Relaxed structures from a DFT study of interstitial O at the coincidence interface of IrAl(110) with Ta-terminated WC-type TaN(0001)

They can include metastable forms and reference structures, such as a clean host or a free molecule. Learned potentials proposed many of the starting structures, and made any amorphous part.

A periodic cell (Al54Ir54N48OTa64), relaxed in r2SCAN with the first 50 atoms held:
221
Lattice="8.9807 4.2335 0 -8.9807 8.4671 0 -0.5475 1.3397 24.128" pbc="T T T"
Ir -3.8 4.729 0.184
Ir -0.781 4.679 0.174
Ir 2.305 4.663 0.249
Al 0.721 6.828 0.224
Al 3.76 6.801 0.234
Al -5.242 6.853 0.241
Al -2.272 6.851 0.223
Ir -0.743 9.007 0.238
Ir 2.211 8.989 0.209
Al -2.178 2.548 0.258
Al 0.869 2.566 0.292
Al 3.873 2.607 0.28
Ir 5.349 4.683 0.311
Ir 8.356 4.711 0.299
Ir -6.637 8.971 0.268
Ir -3.69 8.994 0.253
Al -2.155 11.092 0.263
Al 0.787 11.089 0.253
N 6.431 4.882 20.532
N 3.621 5.139 20.525
N 0.834 5.423 20.512
N -1.95 5.707 20.502
N -4.744 5.977 20.511
N 5.324 7.54 20.527
N 2.542 7.819 20.501
N -0.244 8.087 20.492
N -3.048 8.346 20.498
N -5.87 8.606 20.514
N 1.433 10.465 20.53
N -1.383 10.711 20.544
N 0.279 13.097 20.529
N 1.943 2.751 20.558
N -0.867 3.027 20.556
N -4.211 10.957 20.553
Ta -1.684 7.385 21.946
Ta 0.398 1.987 22.042
Ta 4.907 4.146 22.007
Ta 2.093 4.402 21.99
Ta -0.686 4.708 21.983
Ta -3.432 4.993 21.979
Ta 6.559 6.486 22.028
Ta 3.816 6.78 21.996
Ta 1.089 7.094 21.966
Ta -4.498 7.653 21.966
Ta -7.346 7.911 21.991
Ta 2.78 9.493 21.986
Ta -0.026 9.739 22.005
Ta -2.857 9.975 22.02
Ta -5.717 10.211 22.03
Ta -1.227 12.38 22.002
Al -2.24 4.677 2.296
Al 0.765 4.681 2.301
Al 0.767 8.921 2.342
Al 3.748 8.914 2.318
Ir -0.708 2.562 2.399
Ir 2.298 2.556 2.427
Al 3.78 4.685 2.35
Al 6.788 4.687 2.39
Ir -6.706 6.817 2.417
Ir -3.726 6.811 2.386
Ir -0.74 6.8 2.362
Ir 2.256 6.801 2.362
Ir 5.262 6.801 2.381
Al -8.179 8.922 2.403
Al -5.191 8.925 2.392
Al -2.212 8.925 2.37
Ir -3.69 11.031 2.449
Ir -0.707 11.044 2.444
Al -2.226 2.556 4.478
Al 0.772 2.556 4.495
Al 3.769 2.554 4.517
Ir -3.729 4.672 4.468
Ir -0.734 4.67 4.461
Ir 2.262 4.669 4.474
Ir 5.259 4.673 4.506
Ir 8.254 4.672 4.524
Al -5.224 6.785 4.504
Al -2.235 6.782 4.479
Al 0.762 6.783 4.46
Al 3.757 6.786 4.464
Ir -6.713 8.902 4.528
Ir -3.723 8.898 4.517
Ir -0.728 8.898 4.495
Ir 2.26 8.905 4.479
Al -2.221 11.02 4.525
Al 0.77 11.02 4.52
Ir -0.738 2.538 6.595
Ir 2.25 2.538 6.613
Al -2.232 4.659 6.574
Al 0.759 4.659 6.575
Al 3.75 4.66 6.596
Al 6.739 4.656 6.623
Ir -6.734 6.77 6.627
Ir -3.738 6.771 6.603
Ir -0.739 6.773 6.572
Ir 2.257 6.773 6.559
Ir 5.253 6.772 6.579
Al -8.236 8.887 6.629
Al -5.244 8.884 6.631
Al -2.228 8.886 6.595
Al 0.756 8.888 6.6
Al 3.755 8.891 6.584
Ir -3.738 11.008 6.628
Ir -0.746 11.005 6.633
Al -2.238 2.538 8.729
Ir -3.725 4.633 8.659
Ir -0.735 4.65 8.652
Ir 2.249 4.673 8.663
Ir 5.231 4.661 8.714
Ir 8.209 4.65 8.733
Al -2.238 6.751 8.73
Al 0.766 6.76 8.697
Al 3.76 6.767 8.705
Ir 2.255 8.849 8.662
Ir -6.784 8.865 8.742
Ir -3.728 8.874 8.676
Ir -0.761 8.864 8.698
Al 0.737 2.539 8.755
Al 3.705 2.544 8.769
Al -5.277 6.737 8.806
Al -2.275 10.993 8.794
Al 0.706 10.973 8.796
Al -5.183 8.896 10.627
Al -2.187 4.653 10.835
Ir -3.707 6.693 10.827
Ir -0.687 6.732 10.798
Ir 2.307 6.771 10.837
Al 0.75 8.779 10.804
Al 3.815 8.859 10.805
Ir -0.78 2.588 10.873
Ir 2.148 2.638 10.877
Al 0.753 4.681 10.856
Al 3.702 4.67 10.868
Al 6.676 4.674 10.891
Ir 5.256 6.795 10.864
Al -2.258 8.825 10.87
Al -8.332 8.877 10.898
Ir 2.069 10.798 10.918
Ir -3.852 11.024 10.916
Ir -0.889 10.978 10.925
O -5.789 8.665 12.242
Ta 0.53 2.091 13.241
Ta -0.673 4.718 13.244
Ta -3.491 4.957 13.243
Ta 6.676 6.548 13.229
Ta 3.813 6.785 13.214
Ta 0.97 7.036 13.211
Ta -1.794 7.323 13.24
Ta 2.667 9.474 13.241
Ta -0.071 9.78 13.249
Ta 5.044 4.247 13.271
Ta 2.186 4.489 13.25
Ta -4.494 7.611 13.331
Ta -2.809 10.07 13.268
Ta -5.62 10.356 13.286
Ta -1.112 12.441 13.303
Ta -7.317 7.92 13.362
N 2.006 2.811 14.724
N -0.819 3.05 14.71
N 3.672 5.186 14.734
N 0.843 5.436 14.721
N -1.971 5.687 14.723
N -4.765 5.962 14.73
N 5.335 7.536 14.696
N 2.518 7.804 14.691
N -0.279 8.082 14.706
N 1.424 10.475 14.747
N -1.359 10.762 14.746
N -4.162 11.03 14.74
N 6.498 4.927 14.751
N -3.056 8.363 14.751
N -5.852 8.636 14.783
N -8.655 8.9 14.772
Ta 0.492 2.087 16.178
Ta 4.982 4.206 16.18
Ta 2.169 4.465 16.167
Ta -0.643 4.721 16.157
Ta -3.45 4.982 16.16
Ta 6.66 6.579 16.168
Ta 3.848 6.841 16.156
Ta 1.04 7.104 16.151
Ta -1.76 7.369 16.164
Ta -4.558 7.638 16.192
Ta -7.365 7.906 16.206
Ta 2.728 9.482 16.163
Ta -0.073 9.754 16.173
Ta -2.874 10.027 16.181
Ta -5.678 10.297 16.192
Ta -1.188 12.409 16.195
N 1.975 2.789 17.639
N -0.834 3.048 17.63
N 6.466 4.904 17.642
N 3.656 5.166 17.63
N 0.849 5.429 17.617
N -1.954 5.692 17.614
N -4.757 5.958 17.622
N 5.34 7.545 17.621
N 2.537 7.812 17.612
N -0.263 8.08 17.612
N -3.065 8.349 17.626
N -5.874 8.615 17.641
N -8.686 8.879 17.649
N 1.42 10.459 17.631
N -1.385 10.729 17.635
N -4.192 10.994 17.642
Ta 0.469 2.07 19.099
Ta 4.959 4.183 19.096
Ta 2.152 4.447 19.084
Ta -0.649 4.712 19.075
Ta -3.449 4.981 19.073
Ta 6.643 6.566 19.09
Ta 3.842 6.832 19.075
Ta 1.044 7.1 19.062
Ta -1.754 7.368 19.062
Ta -4.561 7.633 19.078
Ta -7.374 7.897 19.095
Ta 2.732 9.484 19.075
Ta -0.072 9.751 19.082
Ta -2.881 10.013 19.091
Ta -5.696 10.275 19.098
Ta -1.209 12.39 19.1

A periodic cell (Al54Ir54N48OTa64), relaxed in r2SCAN with the first 50 atoms held:
221
Lattice="8.9807 4.2335 0 -8.9807 8.4671 0 -0.5475 1.3397 24.128" pbc="T T T"
Ir -3.8 4.729 0.184
Ir -0.781 4.679 0.174
Ir 2.305 4.663 0.249
Al 0.721 6.828 0.224
Al 3.76 6.801 0.234
Al -5.242 6.853 0.241
Al -2.272 6.851 0.223
Ir -0.743 9.007 0.238
Ir 2.211 8.989 0.209
Al -2.178 2.548 0.258
Al 0.869 2.566 0.292
Al 3.873 2.607 0.28
Ir 5.349 4.683 0.311
Ir 8.356 4.711 0.299
Ir -6.637 8.971 0.268
Ir -3.69 8.994 0.253
Al -2.155 11.092 0.263
Al 0.787 11.089 0.253
N 6.431 4.882 20.532
N 3.621 5.139 20.525
N 0.834 5.423 20.512
N -1.95 5.707 20.502
N -4.744 5.977 20.511
N 5.324 7.54 20.527
N 2.542 7.819 20.501
N -0.244 8.087 20.492
N -3.048 8.346 20.498
N -5.87 8.606 20.514
N 1.433 10.465 20.53
N -1.383 10.711 20.544
N 0.279 13.097 20.529
N 1.943 2.751 20.558
N -0.867 3.027 20.556
N -4.211 10.957 20.553
Ta -1.684 7.385 21.946
Ta 0.398 1.987 22.042
Ta 4.907 4.146 22.007
Ta 2.093 4.402 21.99
Ta -0.686 4.708 21.983
Ta -3.432 4.993 21.979
Ta 6.559 6.486 22.028
Ta 3.816 6.78 21.996
Ta 1.089 7.094 21.966
Ta -4.498 7.653 21.966
Ta -7.346 7.911 21.991
Ta 2.78 9.493 21.986
Ta -0.026 9.739 22.005
Ta -2.857 9.975 22.02
Ta -5.717 10.211 22.03
Ta -1.227 12.38 22.002
Al -2.246 4.671 2.296
Al 0.76 4.675 2.301
Al 3.774 4.679 2.35
Al 0.758 8.914 2.343
Al 3.743 8.908 2.316
Ir -0.714 2.556 2.4
Ir 2.291 2.55 2.428
Al 6.782 4.68 2.391
Ir -6.713 6.81 2.417
Ir -3.731 6.805 2.386
Ir -0.747 6.794 2.363
Ir 2.249 6.794 2.363
Ir 5.256 6.796 2.38
Al -8.186 8.916 2.404
Al -5.198 8.919 2.393
Al -2.219 8.919 2.37
Ir -3.697 11.023 2.449
Ir -0.714 11.037 2.445
Al -2.237 2.544 4.477
Al 0.761 2.545 4.497
Al 3.756 2.542 4.516
Ir -3.74 4.662 4.466
Ir -0.746 4.66 4.463
Ir 2.249 4.658 4.477
Ir 5.247 4.659 4.502
Ir 8.242 4.662 4.526
Al -5.234 6.774 4.503
Al -2.246 6.772 4.482
Al 0.745 6.772 4.465
Al 3.745 6.774 4.462
Ir -6.727 8.89 4.53
Ir -3.735 8.887 4.52
Ir -0.746 8.887 4.499
Ir 2.248 8.893 4.477
Al -2.233 11.008 4.527
Al 0.753 11.008 4.518
Ir -0.752 2.523 6.598
Ir 2.233 2.524 6.616
Al -2.246 4.644 6.572
Al 0.74 4.647 6.579
Al 3.733 4.643 6.596
Al 6.724 4.64 6.621
Ir -6.756 6.754 6.622
Ir -3.757 6.757 6.606
Ir -0.762 6.762 6.583
Ir 2.239 6.758 6.564
Ir 5.237 6.752 6.566
Al -8.252 8.871 6.636
Al -5.262 8.871 6.631
Al -2.271 8.87 6.624
Al 0.744 8.872 6.584
Al 3.738 8.873 6.578
Ir -3.758 10.989 6.628
Ir -0.765 10.99 6.634
Ir -3.742 4.588 8.631
Al -2.252 2.516 8.725
Ir -0.755 4.637 8.658
Ir 2.228 4.644 8.675
Ir 5.213 4.646 8.697
Ir 8.19 4.626 8.742
Al 0.742 6.739 8.707
Al 3.743 6.739 8.697
Ir -3.816 8.847 8.737
Ir 2.228 8.836 8.673
Ir -6.798 8.857 8.739
Ir -0.76 8.856 8.672
Al 0.716 2.521 8.754
Al 3.692 2.512 8.776
Al -5.309 6.723 8.754
Al -2.29 6.729 8.768
Al -2.314 10.978 8.79
Al 0.695 10.966 8.806
Al -2.225 8.849 10.658
Al -2.202 4.644 10.825
Ir -3.901 6.546 10.783
Ir -0.703 6.728 10.809
Ir 2.296 6.746 10.83
Al 0.763 8.796 10.819
Al 3.765 8.772 10.774
Ir -0.792 2.567 10.874
Ir 2.149 2.571 10.892
Al 6.65 4.639 10.888
Al 0.741 4.652 10.857
Al 3.688 4.651 10.869
Ir 5.255 6.758 10.859
Al -5.389 8.834 10.873
Al -8.341 8.873 10.902
Ir -0.901 10.942 10.947
Ir 2.113 10.909 10.91
Ir -3.898 11.041 10.903
O -2.967 8.439 12.215
Ta 0.54 2.084 13.239
Ta -0.664 4.717 13.241
Ta -3.499 4.971 13.228
Ta 6.677 6.551 13.227
Ta 3.821 6.791 13.214
Ta 1 7.04 13.221
Ta 2.711 9.491 13.235
Ta 5.046 4.252 13.265
Ta 2.185 4.489 13.254
Ta -1.732 7.319 13.322
Ta -4.523 7.669 13.326
Ta -7.287 7.942 13.3
Ta -0.028 9.803 13.26
Ta -2.81 10.108 13.3
Ta -5.631 10.326 13.251
Ta -1.101 12.454 13.302
N 2.009 2.808 14.717
N -0.815 3.052 14.707
N 6.506 4.934 14.749
N 3.678 5.187 14.732
N 0.853 5.436 14.725
N -1.962 5.694 14.731
N -4.761 5.976 14.725
N 5.34 7.547 14.693
N 2.528 7.811 14.69
N -0.258 8.084 14.73
N 1.443 10.491 14.74
N -1.348 10.773 14.748
N -4.153 11.033 14.734
N -3.05 8.373 14.768
N -5.846 8.642 14.761
N -8.641 8.908 14.762
Ta 0.498 2.091 16.176
Ta 4.988 4.21 16.178
Ta 2.175 4.466 16.165
Ta -0.637 4.723 16.16
Ta -3.445 4.988 16.156
Ta 6.665 6.585 16.166
Ta 3.854 6.845 16.155
Ta 1.049 7.107 16.159
Ta -1.752 7.374 16.183
Ta -4.557 7.644 16.189
Ta -7.355 7.915 16.192
Ta 2.735 9.49 16.162
Ta -0.063 9.762 16.175
Ta -2.866 10.036 16.193
Ta -5.673 10.298 16.18
Ta -1.181 12.416 16.192
N 1.98 2.789 17.635
N -0.83 3.051 17.629
N 6.47 4.909 17.64
N 3.661 5.168 17.628
N 0.854 5.43 17.618
N -1.951 5.693 17.619
N -4.753 5.962 17.62
N 5.344 7.549 17.619
N 2.543 7.816 17.613
N -0.256 8.086 17.62
N -3.063 8.353 17.629
N -5.871 8.619 17.638
N -8.679 8.881 17.643
N 1.426 10.467 17.627
N -1.378 10.735 17.639
N -4.19 10.998 17.641
Ta 0.472 2.071 19.098
Ta 4.962 4.185 19.095
Ta 2.155 4.447 19.084
Ta -0.647 4.713 19.077
Ta -3.447 4.982 19.073
Ta 6.645 6.568 19.089
Ta 3.844 6.833 19.075
Ta 1.048 7.102 19.065
Ta -1.752 7.369 19.066
Ta -4.559 7.635 19.078
Ta -7.372 7.899 19.092
Ta 2.734 9.487 19.075
Ta -0.068 9.754 19.083
Ta -2.879 10.016 19.093
Ta -5.694 10.276 19.096
Ta -1.206 12.393 19.099

A periodic cell (Al54Ir54N48OTa64), relaxed in r2SCAN with the first 50 atoms held:
221
Lattice="8.9807 4.2335 0 -8.9807 8.4671 0 -0.5475 1.3397 24.128" pbc="T T T"
Ir -3.8 4.729 0.184
Ir -0.781 4.679 0.174
Ir 2.305 4.663 0.249
Al 0.721 6.828 0.224
Al 3.76 6.801 0.234
Al -5.242 6.853 0.241
Al -2.272 6.851 0.223
Ir -0.743 9.007 0.238
Ir 2.211 8.989 0.209
Al -2.178 2.548 0.258
Al 0.869 2.566 0.292
Al 3.873 2.607 0.28
Ir 5.349 4.683 0.311
Ir 8.356 4.711 0.299
Ir -6.637 8.971 0.268
Ir -3.69 8.994 0.253
Al -2.155 11.092 0.263
Al 0.787 11.089 0.253
N 6.431 4.882 20.532
N 3.621 5.139 20.525
N 0.834 5.423 20.512
N -1.95 5.707 20.502
N -4.744 5.977 20.511
N 5.324 7.54 20.527
N 2.542 7.819 20.501
N -0.244 8.087 20.492
N -3.048 8.346 20.498
N -5.87 8.606 20.514
N 1.433 10.465 20.53
N -1.383 10.711 20.544
N 0.279 13.097 20.529
N 1.943 2.751 20.558
N -0.867 3.027 20.556
N -4.211 10.957 20.553
Ta -1.684 7.385 21.946
Ta 0.398 1.987 22.042
Ta 4.907 4.146 22.007
Ta 2.093 4.402 21.99
Ta -0.686 4.708 21.983
Ta -3.432 4.993 21.979
Ta 6.559 6.486 22.028
Ta 3.816 6.78 21.996
Ta 1.089 7.094 21.966
Ta -4.498 7.653 21.966
Ta -7.346 7.911 21.991
Ta 2.78 9.493 21.986
Ta -0.026 9.739 22.005
Ta -2.857 9.975 22.02
Ta -5.717 10.211 22.03
Ta -1.227 12.38 22.002
Al -2.244 4.675 2.295
Al 0.762 4.679 2.301
Al 0.76 8.921 2.343
Al 3.744 8.913 2.317
Ir -0.713 2.562 2.4
Ir 2.293 2.556 2.429
Al 3.776 4.683 2.35
Al 6.784 4.686 2.392
Ir -6.712 6.816 2.418
Ir -3.73 6.81 2.386
Ir -0.745 6.799 2.362
Ir 2.251 6.799 2.363
Ir 5.258 6.8 2.381
Al -8.185 8.921 2.404
Al -5.196 8.925 2.393
Al -2.216 8.925 2.371
Ir -0.712 11.044 2.446
Ir -3.695 11.029 2.451
Al -2.233 2.552 4.479
Al 0.763 2.553 4.497
Al 3.76 2.551 4.517
Ir -3.736 4.67 4.465
Ir -0.742 4.668 4.462
Ir 2.253 4.668 4.479
Ir 5.25 4.669 4.507
Ir 8.246 4.672 4.528
Al -5.236 6.783 4.499
Al -2.243 6.781 4.475
Al 0.752 6.781 4.461
Al 3.751 6.784 4.461
Ir -6.724 8.9 4.531
Ir -3.731 8.895 4.52
Ir -0.74 8.898 4.5
Ir 2.25 8.902 4.48
Al -2.229 11.018 4.527
Al 0.759 11.018 4.522
Ir -0.748 2.534 6.598
Ir 2.239 2.533 6.619
Al -2.243 4.651 6.572
Al 0.746 4.654 6.579
Al 3.737 4.654 6.598
Al 6.728 4.652 6.624
Ir -6.747 6.767 6.629
Ir -3.756 6.768 6.596
Ir -0.754 6.773 6.572
Ir 2.249 6.774 6.564
Ir 5.239 6.767 6.577
Al -8.244 8.882 6.641
Al -5.261 8.881 6.629
Al -2.259 8.885 6.617
Al 0.74 8.888 6.603
Al 3.748 8.887 6.576
Ir -3.753 11.003 6.63
Ir -0.759 11.002 6.635
Ir -0.754 4.625 8.649
Al -2.251 2.524 8.725
Ir -3.74 4.62 8.657
Ir 8.196 4.641 8.736
Ir 2.236 4.654 8.677
Ir 5.213 4.653 8.711
Al -2.284 6.747 8.698
Al 0.77 6.756 8.668
Al 3.747 6.758 8.71
Ir -3.803 8.872 8.709
Ir -0.782 8.855 8.708
Ir 2.253 8.867 8.667
Al 0.726 2.525 8.753
Al 3.695 2.523 8.775
Al -5.269 6.747 8.783
Ir -6.782 8.86 8.755
Al -2.297 10.981 8.788
Al 0.693 10.982 8.809
Ir -0.734 6.617 10.652
Al 0.789 8.867 10.712
Al -2.216 4.623 10.835
Ir -3.743 6.7 10.812
Ir 2.274 6.769 10.817
Al 3.805 8.841 10.818
Al -2.399 8.86 10.802
Ir -0.781 2.561 10.87
Ir 2.162 2.561 10.893
Al 0.764 4.636 10.86
Al 3.685 4.662 10.876
Al 6.653 4.654 10.893
Ir 5.257 6.781 10.862
Al -5.329 8.846 10.889
Al -8.339 8.863 10.906
Ir 2.166 10.912 10.932
Ir -3.878 11.024 10.91
Ir -0.922 10.984 10.925
O -0.227 8.114 12.113
Ta 0.543 2.078 13.239
Ta -0.67 4.718 13.23
Ta -3.481 4.957 13.24
Ta 6.683 6.546 13.227
Ta 3.833 6.78 13.216
Ta 5.046 4.239 13.272
Ta 2.189 4.479 13.258
Ta 1.037 7.038 13.296
Ta -1.795 7.365 13.273
Ta -4.536 7.634 13.264
Ta -7.285 7.938 13.305
Ta 2.727 9.482 13.27
Ta -0.053 9.807 13.295
Ta -2.843 10.064 13.257
Ta -5.622 10.31 13.251
Ta -1.104 12.44 13.296
N 2.008 2.802 14.72
N -0.814 3.055 14.7
N 6.506 4.924 14.747
N 3.682 5.177 14.736
N 0.853 5.433 14.738
N -1.971 5.699 14.715
N -4.765 5.966 14.729
N 5.34 7.534 14.7
N 2.531 7.794 14.713
N -0.268 8.087 14.741
N -3.056 8.359 14.735
N 1.433 10.486 14.742
N -1.352 10.762 14.74
N -4.158 11.021 14.727
N -5.845 8.639 14.756
N -8.64 8.904 14.76
Ta 0.496 2.089 16.175
Ta 4.989 4.202 16.178
Ta 2.175 4.46 16.169
Ta -0.64 4.723 16.156
Ta -3.447 4.985 16.157
Ta 6.665 6.58 16.166
Ta 3.855 6.838 16.164
Ta 1.046 7.101 16.177
Ta -1.76 7.371 16.171
Ta -4.558 7.641 16.175
Ta -7.358 7.912 16.191
Ta 2.733 9.485 16.171
Ta -0.067 9.761 16.185
Ta -2.868 10.026 16.177
Ta -5.673 10.293 16.178
Ta -1.182 12.411 16.191
N 1.979 2.786 17.634
N -0.831 3.05 17.627
N 6.47 4.905 17.64
N 3.661 5.163 17.63
N 0.851 5.425 17.623
N -1.952 5.692 17.614
N -4.754 5.963 17.618
N 5.345 7.545 17.62
N 2.544 7.813 17.621
N -0.262 8.082 17.62
N -3.066 8.35 17.622
N -5.87 8.615 17.633
N -8.68 8.879 17.642
N 1.425 10.466 17.631
N -1.383 10.731 17.637
N -4.19 10.992 17.636
Ta 0.471 2.07 19.097
Ta 4.962 4.182 19.095
Ta 2.154 4.445 19.085
Ta -0.648 4.712 19.076
Ta -3.448 4.982 19.072
Ta 6.645 6.566 19.089
Ta 3.844 6.831 19.078
Ta 1.046 7.1 19.069
Ta -1.754 7.368 19.063
Ta -4.56 7.634 19.075
Ta -7.372 7.899 19.092
Ta 2.734 9.486 19.077
Ta -0.07 9.753 19.085
Ta -2.881 10.014 19.089
Ta -5.695 10.274 19.095
Ta -1.207 12.391 19.099

A periodic cell (Al54Ir54N48OTa64), relaxed in r2SCAN with the first 50 atoms held:
221
Lattice="8.9807 4.2335 0 -8.9807 8.4671 0 -0.5475 1.3397 24.128" pbc="T T T"
Ir -3.8 4.729 0.184
Ir -0.781 4.679 0.174
Ir 2.305 4.663 0.249
Al 0.721 6.828 0.224
Al 3.76 6.801 0.234
Al -5.242 6.853 0.241
Al -2.272 6.851 0.223
Ir -0.743 9.007 0.238
Ir 2.211 8.989 0.209
Al -2.178 2.548 0.258
Al 0.869 2.566 0.292
Al 3.873 2.607 0.28
Ir 5.349 4.683 0.311
Ir 8.356 4.711 0.299
Ir -6.637 8.971 0.268
Ir -3.69 8.994 0.253
Al -2.155 11.092 0.263
Al 0.787 11.089 0.253
N 6.431 4.882 20.532
N 3.621 5.139 20.525
N 0.834 5.423 20.512
N -1.95 5.707 20.502
N -4.744 5.977 20.511
N 5.324 7.54 20.527
N 2.542 7.819 20.501
N -0.244 8.087 20.492
N -3.048 8.346 20.498
N -5.87 8.606 20.514
N 1.433 10.465 20.53
N -1.383 10.711 20.544
N 0.279 13.097 20.529
N 1.943 2.751 20.558
N -0.867 3.027 20.556
N -4.211 10.957 20.553
Ta -1.684 7.385 21.946
Ta 0.398 1.987 22.042
Ta 4.907 4.146 22.007
Ta 2.093 4.402 21.99
Ta -0.686 4.708 21.983
Ta -3.432 4.993 21.979
Ta 6.559 6.486 22.028
Ta 3.816 6.78 21.996
Ta 1.089 7.094 21.966
Ta -4.498 7.653 21.966
Ta -7.346 7.911 21.991
Ta 2.78 9.493 21.986
Ta -0.026 9.739 22.005
Ta -2.857 9.975 22.02
Ta -5.717 10.211 22.03
Ta -1.227 12.38 22.002
Al -2.22 4.702 2.298
Al 0.785 4.706 2.303
Al 0.787 8.948 2.345
Al 3.769 8.94 2.319
Ir -0.688 2.588 2.399
Ir 2.32 2.583 2.429
Al 3.8 4.71 2.352
Al 6.809 4.713 2.391
Ir -6.683 6.844 2.418
Ir -3.703 6.839 2.387
Ir -0.719 6.827 2.362
Ir 2.277 6.826 2.364
Ir 5.283 6.827 2.382
Al -8.157 8.949 2.404
Al -5.169 8.953 2.394
Al -2.189 8.953 2.372
Ir -0.684 11.071 2.444
Ir -3.667 11.058 2.451
Al -2.186 2.602 4.481
Al 0.813 2.603 4.498
Al 3.813 2.603 4.522
Ir -3.686 4.718 4.47
Ir -0.692 4.718 4.461
Ir 2.304 4.717 4.48
Ir 5.302 4.719 4.509
Ir 8.298 4.718 4.525
Al -5.179 6.834 4.5
Al -2.189 6.83 4.476
Al 0.804 6.83 4.463
Al 3.798 6.832 4.468
Ir -3.674 8.948 4.522
Ir -0.685 8.947 4.5
Ir -6.669 8.952 4.53
Ir 2.305 8.95 4.482
Al -2.176 11.069 4.53
Al 0.811 11.069 4.52
Ir -0.68 2.603 6.588
Ir 2.314 2.61 6.618
Al -2.174 4.719 6.577
Al 0.815 4.72 6.581
Al 3.808 4.722 6.606
Al 6.801 4.724 6.627
Ir -6.664 6.84 6.62
Ir -3.67 6.84 6.597
Ir -0.675 6.84 6.574
Ir 2.317 6.836 6.573
Ir 5.306 6.836 6.585
Al -8.166 8.958 6.637
Al -5.174 8.959 6.627
Al -2.167 8.959 6.622
Al 0.83 8.956 6.599
Al 3.817 8.955 6.591
Ir -3.671 11.077 6.639
Ir -0.677 11.073 6.637
Ir -0.669 4.713 8.647
Al -2.173 2.619 8.736
Ir -3.651 4.723 8.668
Ir 2.319 4.739 8.687
Ir 5.301 4.74 8.723
Ir 8.292 4.752 8.721
Al -5.149 6.843 8.748
Al -2.139 6.832 8.715
Al 0.849 6.837 8.698
Al 3.83 6.853 8.72
Ir 2.34 8.946 8.685
Ir -6.668 8.973 8.733
Ir -3.672 8.965 8.704
Ir -0.64 8.955 8.7
Al 0.809 2.616 8.758
Al 3.799 2.611 8.785
Al -2.167 11.091 8.817
Al 0.835 11.086 8.787
Al -2.14 8.968 10.709
Ir -6.589 6.827 10.832
Ir -3.578 6.849 10.813
Ir -0.572 6.785 10.785
Ir 2.368 6.871 10.85
Ir -0.719 2.672 10.888
Ir 2.255 2.671 10.896
Al 0.819 4.744 10.86
Al -2.134 4.765 10.855
Al 3.767 4.77 10.868
Al 6.748 4.766 10.879
Ir 5.312 6.905 10.873
Al -5.159 8.949 10.879
Al -8.182 9.005 10.881
Al 0.902 8.95 10.853
Al 3.892 8.991 10.857
Ir -3.743 11.107 10.929
Ir -0.627 11.154 10.897
O -1.702 8.913 12.464
Ta 6.682 6.524 13.241
Ta 3.81 6.765 13.221
Ta 0.936 7.006 13.191
Ta -1.897 7.072 13.177
Ta -4.64 7.53 13.243
Ta 0.533 2.062 13.254
Ta 5.025 4.245 13.289
Ta 2.194 4.467 13.262
Ta -0.651 4.666 13.256
Ta -3.544 4.892 13.252
Ta -7.352 7.858 13.273
Ta 2.64 9.43 13.271
Ta -0.059 9.834 13.304
Ta -2.975 10.135 13.299
Ta -5.679 10.282 13.265
Ta -1.137 12.41 13.291
N 1.979 2.789 14.735
N -0.833 3.021 14.724
N 3.657 5.163 14.749
N 0.831 5.41 14.725
N -1.993 5.635 14.739
N -4.805 5.917 14.732
N 5.322 7.497 14.714
N 2.494 7.769 14.689
N -0.312 8.047 14.675
N -3.123 8.307 14.702
N -5.892 8.606 14.739
N 6.481 4.909 14.761
N -8.678 8.878 14.757
N 1.398 10.451 14.773
N -1.408 10.746 14.766
N -4.218 11.013 14.775
Ta 1.015 7.083 16.143
Ta -1.788 7.346 16.136
Ta 0.474 2.065 16.182
Ta 4.961 4.187 16.195
Ta 2.151 4.445 16.174
Ta -0.66 4.696 16.166
Ta -3.472 4.954 16.163
Ta 6.643 6.559 16.178
Ta 3.827 6.82 16.163
Ta -4.586 7.614 16.161
Ta -7.386 7.888 16.187
Ta 2.704 9.461 16.17
Ta -0.101 9.73 16.177
Ta -2.902 9.998 16.179
Ta -5.706 10.271 16.185
Ta -1.21 12.39 16.197
N 1.962 2.773 17.641
N -0.846 3.033 17.637
N 6.453 4.89 17.648
N 3.642 5.152 17.637
N 0.835 5.415 17.62
N -1.97 5.678 17.612
N -4.772 5.945 17.618
N 5.326 7.529 17.627
N 2.521 7.796 17.615
N -0.283 8.063 17.604
N -3.085 8.329 17.61
N -5.89 8.597 17.631
N -8.697 8.862 17.645
N 1.404 10.448 17.628
N -1.403 10.713 17.636
N -4.21 10.977 17.642
Ta 0.462 2.061 19.1
Ta 4.952 4.174 19.1
Ta 2.144 4.438 19.087
Ta -0.657 4.705 19.077
Ta -3.457 4.974 19.073
Ta 6.636 6.558 19.094
Ta 3.833 6.824 19.078
Ta 1.034 7.093 19.061
Ta -1.765 7.36 19.053
Ta -4.57 7.625 19.07
Ta -7.382 7.889 19.091
Ta 2.723 9.477 19.075
Ta -0.081 9.743 19.081
Ta -2.891 10.003 19.088
Ta -5.704 10.265 19.096
Ta -1.216 12.382 19.101
